Relaxed surfaces of FeSi (P21/c)

Miller indices refer to the conventional cell with roughly a = 4.5 Å, b = 4.5 Å, c = 5.2 Å, beta = 120.5°. A slab's termination, or an adsorbate's site, needn't be the most stable one. Unless it was free, the lattice is the bulk crystal's, which may come from another functional.

A (100) slab (16 Fe and 16 Si atoms), relaxed in r2SCAN:
32
Lattice="4.363 0 0 0 5.2542 0 0 0 28.0748" pbc="T T F"
Si 1.525 0.169 7.044
Si 0.656 2.796 7.044
Fe 3.727 0.867 7.613
Fe 2.818 3.494 7.613
Fe 1.584 1.668 8.956
Fe 0.598 4.295 8.956
Si 3.771 2.416 9.576
Si 2.774 5.043 9.576
Si 0.651 0.664 10.913
Si 1.53 3.291 10.913
Fe 2.816 1.445 11.427
Fe 3.729 4.073 11.427
Fe 0.631 2.14 12.816
Fe 1.551 4.767 12.816
Si 3.716 0.29 13.352
Si 2.828 2.917 13.352
Si 1.535 1.155 14.723
Si 0.647 3.782 14.723
Fe 3.732 1.932 15.258
Fe 2.812 4.559 15.258
Fe 1.548 2.626 16.648
Fe 0.634 5.253 16.648
Si 2.833 0.78 17.162
Si 3.712 3.407 17.162
Si 0.592 1.656 18.499
Si 1.589 4.283 18.499
Fe 2.779 2.403 19.119
Fe 3.765 5.031 19.119
Fe 1.545 0.577 20.462
Fe 0.637 3.204 20.462
Si 3.707 1.275 21.031
Si 2.837 3.902 21.031

A (001) slab (24 Fe and 24 Si atoms), relaxed in r2SCAN:
48
Lattice="4.363 0 0 0 8.7648 0 0 0 26.6154" pbc="T T F"
Si 0.656 4.329 7.071
Si 0.656 8.712 7.071
Fe 1.625 2.154 7.157
Fe 1.625 6.536 7.157
Si 3.788 1.968 7.932
Si 3.788 6.35 7.932
Fe 2.826 4.195 8.064
Fe 2.826 8.577 8.064
Fe 0.614 3.347 9.335
Fe 0.614 7.729 9.335
Si 1.507 1.17 9.459
Si 1.507 5.553 9.459
Si 2.809 3.233 10.324
Si 2.809 7.616 10.324
Fe 3.706 1.103 10.359
Fe 3.706 5.485 10.359
Fe 1.529 0.221 11.652
Si 0.629 2.459 11.73
Fe 1.529 4.604 11.652
Si 0.629 6.841 11.73
Si 3.695 0.128 12.597
Si 3.695 4.51 12.597
Fe 2.794 2.362 12.673
Fe 2.794 6.745 12.673
Fe 0.612 1.496 13.942
Fe 0.612 5.879 13.942
Si 1.514 3.731 14.019
Si 1.514 8.113 14.019
Si 2.81 1.4 14.885
Si 2.81 5.782 14.885
Fe 3.71 3.638 14.963
Fe 3.71 8.02 14.963
Si 0.627 0.625 16.291
Fe 1.525 2.756 16.257
Si 0.627 5.008 16.291
Fe 1.525 7.138 16.257
Si 3.688 2.688 17.157
Si 3.688 7.071 17.157
Fe 2.796 0.512 17.28
Fe 2.796 4.894 17.28
Fe 0.645 4.046 18.552
Fe 0.645 8.429 18.552
Si 1.607 1.891 18.683
Si 1.607 6.273 18.683
Fe 3.806 1.705 19.458
Si 2.838 3.912 19.545
Fe 3.806 6.087 19.458
Si 2.838 8.294 19.545
